Relaxed structures from a DFT study of interstitial O near the interface of amorphous Al2O3 on amorphous InGa3Zn2O8

They can include metastable forms and reference structures, such as a clean host or a free molecule. Learned potentials proposed many of the starting structures, and made any amorphous part.

A periodic cell (Al52Ga30In10O159Zn20, charge +1, net moment 1 μB), relaxed in r2SCAN:
271
Lattice="11 0 0 0 11 0 0 0 25.3497" pbc="T T T"
O 7.866 9.323 0.22
In 2.521 3.91 0.294
O 0.324 9.988 0.263
Zn 7.343 0.195 0.645
Zn 3.613 0.771 0.67
O 9.113 5.495 0.711
O 5.662 7.147 0.741
Ga 5.605 5.205 1.006
Ga 3.522 7.342 0.973
Ga 9.601 9.147 0.952
O 3.708 5.455 1.096
O 5.785 3.174 1.163
O 1.615 7.869 1.224
In 0.202 6.342 1.428
O 8.071 5.815 1.47
Zn 10.939 2.988 1.575
O 8.977 3.091 1.566
O 0.29 1.098 1.677
O 2.948 2.379 1.663
O 3.335 10.209 1.722
Zn 1.479 9.871 1.87
O 8.952 10.573 2.139
O 6.221 0.377 2.207
O 9.887 7.82 2.4
O 0.531 4.548 2.486
Ga 6.014 2.134 2.626
O 3.958 7.881 2.743
O 5.909 5.497 2.872
Ga 10.258 0.476 3.094
O 7.214 8.091 3.221
Zn 8.66 3.754 3.307
Zn 8.457 6.689 3.347
Ga 5.608 7.285 3.325
Ga 2.786 2.084 3.446
Ga 3.85 9.93 3.449
In 7.249 10.104 3.539
O 0.391 9.96 3.567
O 0.986 6.795 3.826
O 7.289 2.485 3.899
O 4.624 2.565 3.87
Zn 4.694 4.588 3.963
Ga 10.82 8.213 3.993
O 2.838 0.414 4.107
O 9.974 1.933 4.233
Ga 1.223 4.859 4.158
Zn 2.844 7.181 4.305
O 8.725 5.222 4.476
O 5.377 9.86 4.456
O 1.727 2.99 4.604
O 3.055 5.251 4.73
O 2.903 8.982 5.005
O 8.654 10.738 4.958
O 5.05 7.269 5.144
Zn 1.596 10.462 5.145
Ga 8.294 1.575 5.202
Ga 5.417 2.466 5.596
O 9.992 8.023 5.59
O 5.863 4.262 5.669
Zn 10.701 2.915 5.858
O 0.494 4.731 5.888
Ga 4.547 8.903 5.987
O 6.621 1.181 6.09
In 7.749 4.938 6.394
Zn 4.76 5.903 6.403
O 8.763 2.862 6.515
In 2.402 3.877 6.596
Zn 10.704 6.369 6.624
In 9.12 9.605 6.705
O 0.526 10.314 6.68
O 3.993 2.437 6.773
O 4.487 10.488 7.023
O 7.078 9.205 7.213
O 1.343 7.08 7.432
Ga 6.274 10.838 7.351
O 0.927 2.45 7.458
O 9.174 5.798 7.552
O 6.264 6.089 7.633
Zn 1.488 0.577 7.816
O 3.636 5.112 7.768
O 4.178 8.089 7.801
Ga 0.854 8.763 7.76
O 8.894 0.262 8.101
Ga 4.444 1.933 8.482
In 8.04 2.191 8.487
O 10.112 8.825 8.455
O 6.124 1.163 8.697
Zn 2.877 6.741 8.703
Ga 3.838 9.819 8.718
In 6.171 7.862 8.791
O 7.116 4.026 8.864
Ga 5.411 4.864 8.908
O 1.988 9.61 8.881
O 3.144 0.774 8.955
Ga 0.353 2.751 9.235
Zn 8.792 5.121 9.299
O 9.623 3.228 9.538
O 4.53 3.317 9.684
O 5.467 9.707 9.66
O 0.244 0.898 9.753
O 1.631 3.962 9.798
Ga 9.598 10.934 9.811
Ga 9.502 7.902 9.912
O 4.863 6.319 9.966
O 7.777 7.325 9.984
Zn 1.904 0.085 10.417
O 10.057 6.236 10.417
Zn 6.297 0.226 10.574
O 8.199 0.994 10.572
O 2.093 6.968 10.587
Ga 3.091 3.355 10.826
O 9.816 9.469 10.986
In 0.78 5.421 11.159
O 3.005 9.813 11.304
O 2.463 1.778 11.555
In 9.146 2.564 11.675
Zn 7.881 6.307 11.742
Ga 4.471 6.363 11.771
Ga 2.216 8.299 11.893
O 10.998 3.526 11.967
O 3.522 4.692 12.039
O 5.318 1.023 12.052
O 8.21 4.438 12.126
O 6.112 6.879 12.419
Zn 3.693 0.15 12.538
O 10.306 1.077 12.833
Ga 1.089 1.555 12.825
Ga 9.877 9.095 12.842
O 3.514 7.47 12.965
O 8.531 7.824 12.966
O 0.657 8.327 12.994
O 0.647 5.637 13.275
Ga 6.188 1.856 13.399
O 1.975 0.054 13.498
Ga 6.768 8.228 13.538
O 8.035 2.105 13.621
O 5.99 3.668 13.654
Al 0.073 4.049 13.684
Zn 4.112 4.128 13.758
Al 7.829 4.076 13.822
O 6.588 10.024 13.76
O 1.3 2.852 14.077
Al 0.731 7.05 14.267
O 9.738 10.012 14.429
Ga 9.461 0.929 14.591
O 9.563 4.02 14.585
O 7.521 5.586 14.786
Al 3.772 7.489 14.814
O 4.235 5.693 15.006
O 5.534 1.345 15.105
O 5.803 7.6 15.085
O 3.4 9.296 15.069
Al 2.027 10.456 15.136
O 2.121 6.78 15.258
O 10.366 7.264 15.321
Al 6.503 10.831 15.299
O 3.318 3.417 15.495
Al 5.905 5.771 15.62
Al 8.809 6.471 15.718
Al 1.479 2.497 15.846
O 8.096 0.35 15.905
O 10.571 1.89 15.894
Al 2.583 5.118 15.872
Al 9.985 8.976 15.931
O 2.319 0.941 16.029
O 0.71 9.632 16.041
O 0.88 4.269 16.129
O 8.307 8.197 16.075
Al 4.825 2.683 16.153
Al 9.892 3.566 16.393
O 5.868 4.105 16.475
O 5.784 9.796 16.505
Al 6.635 8.201 16.719
Al 4.115 9.36 16.71
O 8.176 2.85 16.929
O 9.063 5.171 16.926
O 4.12 7.645 16.982
O 6.757 6.353 17.173
Al 7.401 4.395 17.348
Al 8.066 1.195 17.469
O 4.384 1.911 17.636
O 2.723 5.306 17.611
O 2.953 10.174 17.632
O 1.628 2.51 17.802
Al 1.202 9.594 17.777
Al 2.756 0.997 17.906
Al 2.972 6.977 18.136
O 10.282 9.086 18.126
O 10.382 3.444 18.241
Al 1.276 4.333 18.224
O 1.495 7.931 18.248
O 6.636 0.596 18.325
O 6.963 8.53 18.441
O 9.451 0.794 18.496
O 0.982 0.182 18.598
Al 0.017 1.788 18.562
O 0.215 5.707 18.622
Al 7.358 6.831 18.911
Al 9.569 5.03 18.994
Al 10.853 7.411 18.985
O 7.625 4.717 19.081
O 9.091 6.834 19.119
Al 5.209 1.51 19.171
Al 6.487 10.039 19.362
Al 9.555 10.223 19.351
O 4.844 9.316 19.638
O 3.493 0.888 19.654
O 3.596 6.798 19.753
O 2.001 4.228 19.998
O 6.031 2.866 20.091
O 6.073 6.407 20.052
O 8.058 10.035 20.238
O 0.555 1.875 20.282
Al 1.09 0.124 20.481
Al 6.23 4.666 20.457
O 5.789 0.406 20.608
Al 5.019 7.792 20.615
O 2.204 9.706 20.586
Al 3.057 5.466 20.747
O 0.277 7.46 20.716
Al 3.886 10.422 20.67
O 9.856 4.706 20.77
O 10.539 10.298 20.783
Al 1.451 3.033 21.195
O 4.486 4.583 21.339
Al 6.605 1.761 21.418
Al 1.852 8.12 21.535
Al 0.222 5.786 21.582
O 6.372 8.48 21.624
O 8.307 2.173 21.875
O 1.987 6.256 21.89
O 3.725 8.205 21.872
Al 7.732 9.459 21.887
Al 8.85 3.929 21.998
O 7.275 4.789 21.971
O 2.83 2.391 22.154
O 1.13 0.35 22.282
O 0.687 4.038 22.38
O 4.022 10.892 22.498
Al 4.234 3.358 22.585
Al 10.751 10.131 22.587
O 9.232 8.981 22.729
O 5.721 2.408 22.811
O 7.201 10.974 22.871
Al 2.596 0.823 23.017
O 10.266 6.023 23.065
O 0.94 8.802 23.058
Al 8.507 1.194 23.388
Al 6.705 5.707 23.392
O 5.143 6.357 23.439
Al 4.325 7.864 23.459
Al 5.471 10.729 23.526
Al 9.45 7.442 23.628
O 9.315 3.719 23.745
O 10.045 0.448 23.829
Al 0.029 4.298 23.97
O 7.747 7.022 24.026
O 5.492 9.08 24.155
O 4.095 3.432 24.348
O 3.003 7.998 24.622
O 2.175 0.707 24.691
Al 5.728 2.594 24.715
O 6.7 4.473 24.737
O 7.623 1.85 24.811
Al 1.186 8.449 24.808
O 5.248 0.822 24.914
O 0.494 2.762 24.99
Al 6.7 8.11 25.034
O 0.988 5.27 25.119
O 10.376 7.778 25.111
Al 0.436 0.871 25.157
Ga 8.305 3.612 25.315

A periodic cell (Al52Ga30In10O159Zn20, charge +2, net moment 2 μB), relaxed in r2SCAN:
271
Lattice="11 0 0 0 11 0 0 0 25.3497" pbc="T T T"
O 7.891 9.324 0.215
O 0.316 9.974 0.265
In 2.525 3.921 0.356
Zn 7.446 0.214 0.705
Zn 3.604 0.755 0.683
O 9.124 5.482 0.713
O 5.654 7.142 0.746
Ga 5.606 5.207 1.029
Ga 3.515 7.347 0.996
Ga 9.611 9.127 0.967
O 3.709 5.463 1.131
O 5.772 3.18 1.174
O 1.611 7.864 1.231
In 0.213 6.323 1.428
O 8.08 5.812 1.465
Zn 10.943 2.952 1.618
O 8.988 3.082 1.571
O 0.289 1.065 1.697
O 2.944 2.356 1.672
O 3.334 10.174 1.707
Zn 1.471 9.889 1.885
O 8.951 10.572 2.137
O 6.227 0.37 2.197
O 0.634 4.519 2.44
O 9.893 7.804 2.395
Ga 6.002 2.122 2.627
O 3.958 7.874 2.762
O 5.923 5.5 2.888
Ga 10.248 0.456 3.13
O 7.213 8.096 3.202
Zn 8.642 3.751 3.308
Zn 8.45 6.691 3.351
Ga 5.611 7.285 3.351
Ga 3.842 9.9 3.442
Ga 2.79 2.069 3.46
O 0.384 9.941 3.574
In 7.236 10.105 3.558
O 0.983 6.769 3.809
O 7.287 2.474 3.89
O 4.623 2.554 3.877
Zn 4.708 4.579 3.974
Ga 10.824 8.192 3.994
O 2.827 0.387 4.084
O 9.976 1.945 4.23
Ga 1.241 4.838 4.152
Zn 2.836 7.166 4.325
O 8.731 5.221 4.469
O 5.367 9.85 4.455
O 1.731 2.975 4.612
O 3.064 5.241 4.734
O 8.68 10.744 4.936
O 2.898 8.966 5.013
Ga 8.295 1.578 5.201
O 5.062 7.266 5.161
Zn 1.598 10.45 5.151
Ga 5.419 2.455 5.604
O 9.986 8.012 5.583
O 5.872 4.25 5.672
Zn 10.7 2.915 5.865
O 0.498 4.727 5.878
Ga 4.543 8.899 5.996
O 6.625 1.162 6.076
In 7.755 4.941 6.392
Zn 4.766 5.891 6.407
O 8.759 2.864 6.512
In 2.402 3.874 6.605
Zn 10.711 6.364 6.621
In 9.128 9.606 6.697
O 0.524 10.312 6.679
O 3.993 2.432 6.774
O 4.487 10.488 7.023
O 7.084 9.204 7.2
O 1.352 7.079 7.421
Ga 6.276 10.832 7.354
O 0.927 2.447 7.457
O 9.181 5.795 7.55
O 6.272 6.083 7.633
Zn 1.492 0.575 7.813
O 3.64 5.109 7.771
O 4.181 8.091 7.804
Ga 0.86 8.759 7.758
O 8.895 0.263 8.093
O 10.115 8.819 8.443
Ga 4.446 1.933 8.484
In 8.04 2.192 8.483
O 6.128 1.166 8.69
Zn 2.885 6.742 8.694
Ga 3.84 9.822 8.721
In 6.176 7.862 8.784
O 7.123 4.026 8.881
Ga 5.421 4.863 8.913
O 1.989 9.613 8.879
O 3.145 0.775 8.958
Ga 0.356 2.75 9.233
Zn 8.797 5.118 9.295
O 9.626 3.227 9.533
O 4.539 3.318 9.684
O 5.476 9.711 9.65
O 0.243 0.901 9.758
O 1.635 3.966 9.786
Ga 9.598 10.936 9.802
Ga 9.503 7.898 9.895
O 4.87 6.322 9.963
O 7.776 7.331 9.985
Zn 1.9 0.088 10.414
O 10.055 6.236 10.415
Zn 6.301 0.227 10.569
O 8.2 0.993 10.569
O 2.101 6.977 10.578
Ga 3.096 3.365 10.816
O 9.817 9.467 10.97
In 0.79 5.429 11.138
O 3.011 9.823 11.3
O 2.467 1.794 11.555
In 9.139 2.571 11.659
Zn 7.883 6.309 11.731
Ga 4.473 6.371 11.764
O 0.003 3.525 11.946
Ga 2.222 8.308 11.881
O 5.322 1.029 12.046
O 3.518 4.703 12.032
O 8.217 4.443 12.133
O 6.114 6.874 12.424
Zn 3.685 0.175 12.524
O 10.302 1.103 12.832
Ga 1.083 1.586 12.812
Ga 9.877 9.093 12.815
O 3.514 7.475 12.961
O 8.537 7.818 12.971
O 0.664 8.339 12.988
O 0.647 5.643 13.258
Ga 6.188 1.865 13.39
O 1.962 0.078 13.484
Ga 6.771 8.232 13.525
O 8.034 2.118 13.628
O 5.986 3.675 13.665
Al 0.056 4.061 13.651
Zn 4.108 4.141 13.746
Al 7.827 4.077 13.823
O 6.598 10.027 13.758
O 1.281 2.877 14.084
Al 0.741 7.054 14.247
O 9.734 10.024 14.397
Ga 9.459 0.944 14.577
O 9.569 4.044 14.593
O 7.522 5.581 14.8
Al 3.77 7.497 14.803
O 4.234 5.701 15.007
O 5.539 1.351 15.099
O 5.812 7.607 15.083
O 3.388 9.308 15.054
Al 2.011 10.466 15.111
O 2.118 6.783 15.258
O 10.377 7.268 15.308
Al 6.512 10.84 15.289
O 3.313 3.424 15.491
Al 5.904 5.781 15.617
Al 8.822 6.47 15.698
Al 1.472 2.498 15.842
O 8.106 0.355 15.904
O 10.568 1.897 15.9
Al 2.591 5.122 15.87
Al 9.978 8.985 15.872
O 2.312 0.939 16.024
O 0.696 9.644 16.036
Al 4.83 2.695 16.133
O 8.319 8.196 16.073
O 0.883 4.275 16.178
Al 9.896 3.574 16.39
O 5.864 4.117 16.479
O 5.79 9.809 16.503
Al 6.641 8.211 16.71
Al 4.115 9.382 16.683
O 8.181 2.868 16.933
O 9.078 5.193 16.943
O 4.121 7.667 16.958
O 6.755 6.363 17.181
Al 7.4 4.414 17.34
Al 8.075 1.206 17.462
O 4.389 1.919 17.615
O 2.72 5.32 17.615
O 2.958 10.174 17.637
O 1.624 2.497 17.803
Al 1.201 9.606 17.764
Al 2.764 1.003 17.891
Al 2.982 6.999 18.106
O 10.285 9.08 18.149
O 10.386 3.45 18.248
Al 1.266 4.322 18.191
O 1.49 7.935 18.246
O 6.645 0.614 18.331
O 6.978 8.542 18.437
O 9.452 0.794 18.505
O 0.981 0.174 18.611
Al 0.019 1.785 18.562
O 0.224 5.705 18.691
Al 7.358 6.84 18.908
Al 10.836 7.419 18.898
Al 9.557 5.011 18.998
O 7.628 4.731 19.079
Al 5.214 1.541 19.151
O 9.103 6.839 19.157
Al 6.495 10.053 19.349
Al 9.55 10.224 19.361
O 3.495 0.924 19.639
O 3.619 6.816 19.717
O 4.861 9.326 19.67
O 1.998 4.194 19.971
O 6.019 2.89 20.095
O 6.08 6.418 20.059
O 0.539 1.867 20.293
O 8.052 10.042 20.258
Al 1.095 0.122 20.483
Al 6.226 4.682 20.462
O 5.766 0.428 20.604
Al 3.054 5.455 20.632
Al 5.025 7.797 20.632
O 2.253 9.736 20.605
O 0.267 7.477 20.716
Al 3.939 10.495 20.662
O 9.827 4.652 20.777
O 10.566 10.235 20.781
Al 1.464 3.016 21.191
O 4.44 4.605 21.336
Al 6.572 1.779 21.43
Al 0.127 5.693 21.593
Al 1.916 8.233 21.59
O 1.856 6.332 21.665
O 6.361 8.463 21.665
O 8.279 2.158 21.887
O 3.721 8.13 21.909
Al 7.715 9.456 21.906
Al 8.805 3.904 22.017
O 7.256 4.791 21.981
O 2.829 2.383 22.165
O 1.123 0.352 22.283
O 0.733 4.07 22.384
O 4.024 10.88 22.504
Al 4.213 3.385 22.605
Al 10.74 10.142 22.605
O 9.231 8.976 22.724
O 5.704 2.441 22.818
O 7.177 10.964 22.884
Al 2.596 0.812 23.031
O 10.208 6.041 23.03
O 0.951 8.813 23.06
Al 8.483 1.173 23.4
Al 6.699 5.702 23.418
O 5.124 6.314 23.456
Al 4.349 7.84 23.499
Al 9.422 7.445 23.647
Al 5.46 10.724 23.564
O 9.328 3.702 23.741
O 10.03 0.437 23.827
Al 0.052 4.21 23.998
O 7.727 7.025 24.048
O 5.487 9.074 24.188
O 4.074 3.456 24.364
O 2.993 7.968 24.622
O 2.165 0.675 24.697
Al 5.705 2.604 24.73
O 6.711 4.459 24.746
O 7.621 1.839 24.826
Al 1.184 8.443 24.827
O 5.21 0.847 24.906
O 0.485 2.721 25.004
O 0.989 5.25 25.092
O 10.387 7.763 25.103
Al 6.706 8.12 25.075
Al 0.433 0.848 25.178
Ga 8.311 3.601 25.323

A periodic cell (Al52Ga30In10O159Zn20, charge +2), relaxed in r2SCAN:
271
Lattice="11 0 0 0 11 0 0 0 25.3497" pbc="T T T"
O 7.875 9.321 0.214
In 2.534 3.913 0.297
O 0.317 9.972 0.263
Zn 7.357 0.189 0.665
Zn 3.608 0.766 0.678
O 9.07 5.473 0.714
O 5.674 7.128 0.711
Ga 5.618 5.205 1.021
Ga 3.499 7.332 0.992
Ga 9.599 9.138 0.961
O 3.716 5.453 1.107
O 5.79 3.184 1.169
O 1.605 7.856 1.232
O 8.023 5.874 1.432
In 0.187 6.328 1.431
Zn 10.995 2.974 1.583
O 9.034 3.163 1.551
O 0.278 1.08 1.675
O 2.936 2.377 1.668
O 3.326 10.202 1.727
Zn 1.469 9.873 1.876
O 8.941 10.574 2.136
O 6.213 0.377 2.212
O 9.878 7.809 2.401
O 0.534 4.546 2.498
Ga 6.007 2.134 2.63
O 3.96 7.877 2.747
O 5.906 5.514 2.887
Ga 10.246 0.467 3.107
O 7.207 8.095 3.227
Zn 8.7 3.74 3.316
Zn 8.427 6.668 3.318
Ga 5.601 7.297 3.362
Ga 2.782 2.088 3.455
Ga 3.841 9.935 3.456
O 0.379 9.952 3.568
In 7.24 10.108 3.552
O 0.979 6.792 3.835
O 7.309 2.489 3.87
O 4.621 2.565 3.873
Zn 4.692 4.586 3.966
Ga 10.806 8.206 3.997
O 2.826 0.417 4.109
O 9.972 1.952 4.22
Ga 1.225 4.864 4.171
Zn 2.832 7.188 4.313
O 8.723 5.222 4.469
O 5.368 9.853 4.461
O 1.727 2.998 4.614
O 3.059 5.26 4.746
O 8.668 10.75 4.945
O 2.897 8.986 5.008
Zn 1.584 10.462 5.147
Ga 8.285 1.582 5.196
O 5.042 7.276 5.167
Ga 5.391 2.458 5.609
O 9.989 8.025 5.598
O 5.85 4.252 5.669
Zn 10.699 2.909 5.865
O 0.486 4.733 5.9
Ga 4.534 8.912 6.004
O 6.608 1.173 6.064
In 7.733 4.923 6.391
Zn 4.738 5.897 6.401
O 8.755 2.863 6.508
In 2.388 3.877 6.62
Zn 10.703 6.376 6.626
In 9.12 9.614 6.703
O 0.515 10.319 6.68
O 3.977 2.437 6.786
O 4.482 10.497 7.032
O 7.077 9.211 7.206
Ga 6.272 10.842 7.349
O 1.341 7.085 7.429
O 0.919 2.447 7.462
O 9.163 5.799 7.533
O 6.252 6.097 7.616
Zn 1.487 0.575 7.824
O 3.633 5.118 7.775
O 4.173 8.099 7.811
Ga 0.848 8.769 7.759
O 8.893 0.269 8.095
Ga 4.445 1.935 8.493
In 8.043 2.196 8.489
O 10.107 8.829 8.454
O 6.129 1.172 8.688
Zn 2.878 6.755 8.705
Ga 3.836 9.829 8.735
O 7.119 4.042 8.828
In 6.173 7.868 8.791
Ga 5.409 4.868 8.908
O 1.981 9.624 8.874
O 3.146 0.778 8.969
Ga 0.351 2.754 9.243
Zn 8.797 5.132 9.297
O 9.62 3.24 9.533
O 4.539 3.324 9.688
O 5.478 9.714 9.657
O 0.24 0.904 9.759
O 1.639 3.963 9.787
Ga 9.596 10.935 9.805
Ga 9.505 7.904 9.913
O 4.872 6.325 9.962
O 7.786 7.295 9.964
Zn 1.898 0.094 10.425
O 10.08 6.237 10.391
Zn 6.304 0.23 10.576
O 8.2 1.001 10.565
O 2.109 6.975 10.584
Ga 3.095 3.358 10.825
O 9.808 9.471 10.981
In 0.796 5.426 11.15
O 3.012 9.818 11.292
O 2.465 1.786 11.56
In 9.145 2.565 11.673
Zn 7.872 6.306 11.741
Ga 4.465 6.37 11.766
O 0.003 3.526 11.949
Ga 2.22 8.309 11.89
O 5.319 1.029 12.046
O 3.517 4.7 12.035
O 8.216 4.442 12.125
O 6.108 6.885 12.414
Zn 3.695 0.157 12.532
O 10.307 1.088 12.834
Ga 1.09 1.564 12.826
Ga 9.876 9.094 12.833
O 3.512 7.475 12.963
O 8.529 7.824 12.957
O 0.659 8.331 12.987
O 0.648 5.638 13.264
Ga 6.188 1.862 13.395
O 1.973 0.057 13.49
Ga 6.767 8.233 13.531
O 8.035 2.111 13.62
O 5.99 3.674 13.65
Al 0.065 4.053 13.662
Zn 4.111 4.133 13.752
Al 7.83 4.077 13.82
O 6.591 10.028 13.756
O 1.29 2.864 14.082
Al 0.736 7.05 14.257
O 9.738 10.016 14.417
Ga 9.461 0.934 14.587
O 9.568 4.028 14.585
O 7.523 5.584 14.788
Al 3.77 7.49 14.809
O 4.235 5.695 15.004
O 5.536 1.349 15.1
O 5.806 7.602 15.081
O 3.394 9.297 15.062
Al 2.02 10.456 15.126
O 2.119 6.778 15.257
O 10.37 7.264 15.31
Al 6.506 10.835 15.293
O 3.316 3.418 15.492
Al 5.905 5.773 15.616
Al 8.816 6.468 15.71
Al 1.476 2.495 15.846
O 8.1 0.351 15.903
O 10.571 1.89 15.898
Al 2.588 5.117 15.871
Al 9.983 8.976 15.907
O 2.316 0.936 16.026
O 0.706 9.632 16.041
Al 4.826 2.686 16.145
O 8.313 8.194 16.074
O 0.883 4.268 16.16
Al 9.897 3.567 16.391
O 5.868 4.106 16.473
O 5.786 9.801 16.502
Al 6.636 8.204 16.71
Al 4.115 9.366 16.696
O 8.181 2.854 16.929
O 9.071 5.177 16.932
O 4.124 7.652 16.976
O 6.756 6.354 17.174
Al 7.402 4.398 17.341
Al 8.073 1.197 17.464
O 4.387 1.911 17.628
O 2.727 5.309 17.612
O 2.959 10.171 17.637
O 1.628 2.499 17.806
Al 1.203 9.594 17.775
Al 2.76 0.995 17.9
Al 2.978 6.981 18.125
O 10.286 9.079 18.141
O 10.384 3.444 18.247
Al 1.276 4.324 18.205
O 6.641 0.6 18.326
O 1.498 7.93 18.254
O 6.966 8.532 18.436
O 9.45 0.79 18.504
O 0.983 0.174 18.606
Al 0.018 1.783 18.565
O 0.223 5.705 18.649
Al 7.359 6.832 18.901
Al 9.566 5.02 18.995
Al 10.847 7.418 18.967
O 7.624 4.719 19.077
O 9.095 6.831 19.127
Al 5.212 1.518 19.162
Al 6.492 10.045 19.347
Al 9.553 10.218 19.357
O 3.499 0.896 19.649
O 3.611 6.795 19.743
O 4.858 9.311 19.663
O 2.002 4.216 19.988
O 6.032 2.868 20.091
O 6.084 6.414 20.062
O 8.052 10.018 20.247
O 0.551 1.866 20.289
Al 1.091 0.116 20.483
Al 6.238 4.665 20.452
O 5.786 0.407 20.607
Al 5.013 7.782 20.621
O 2.223 9.708 20.598
Al 3.064 5.453 20.715
O 0.273 7.456 20.714
Al 3.904 10.447 20.669
O 9.854 4.692 20.771
O 10.543 10.277 20.788
Al 1.458 3.022 21.192
O 4.484 4.582 21.338
Al 6.602 1.761 21.417
Al 1.862 8.139 21.544
Al 0.206 5.759 21.579
O 6.37 8.463 21.654
O 1.971 6.266 21.834
O 8.305 2.16 21.879
O 3.725 8.172 21.888
Al 7.734 9.46 21.901
Al 8.844 3.912 21.994
O 7.276 4.78 21.968
O 2.833 2.378 22.155
O 1.13 0.34 22.287
O 0.709 4.044 22.378
O 4.026 10.882 22.505
Al 4.235 3.35 22.583
Al 10.751 10.127 22.595
O 9.236 8.974 22.732
O 5.722 2.401 22.814
O 7.199 10.966 22.882
Al 2.597 0.812 23.023
O 10.273 6.021 23.062
O 0.941 8.79 23.061
Al 8.505 1.185 23.396
Al 6.71 5.697 23.389
O 5.144 6.349 23.43
Al 4.328 7.86 23.48
Al 5.472 10.734 23.54
Al 9.453 7.433 23.628
O 9.326 3.713 23.735
O 10.044 0.44 23.831
Al 0.041 4.279 23.971
O 7.749 7.014 24.014
O 5.503 9.074 24.153
O 4.096 3.434 24.346
O 3.003 7.988 24.634
O 2.174 0.688 24.696
Al 5.729 2.599 24.72
O 6.699 4.458 24.724
O 7.634 1.847 24.827
Al 1.183 8.438 24.817
O 5.245 0.828 24.923
O 0.502 2.748 24.986
Al 6.719 8.104 25.031
O 0.988 5.26 25.124
O 10.372 7.76 25.117
Al 0.433 0.859 25.155
Ga 8.309 3.617 25.297
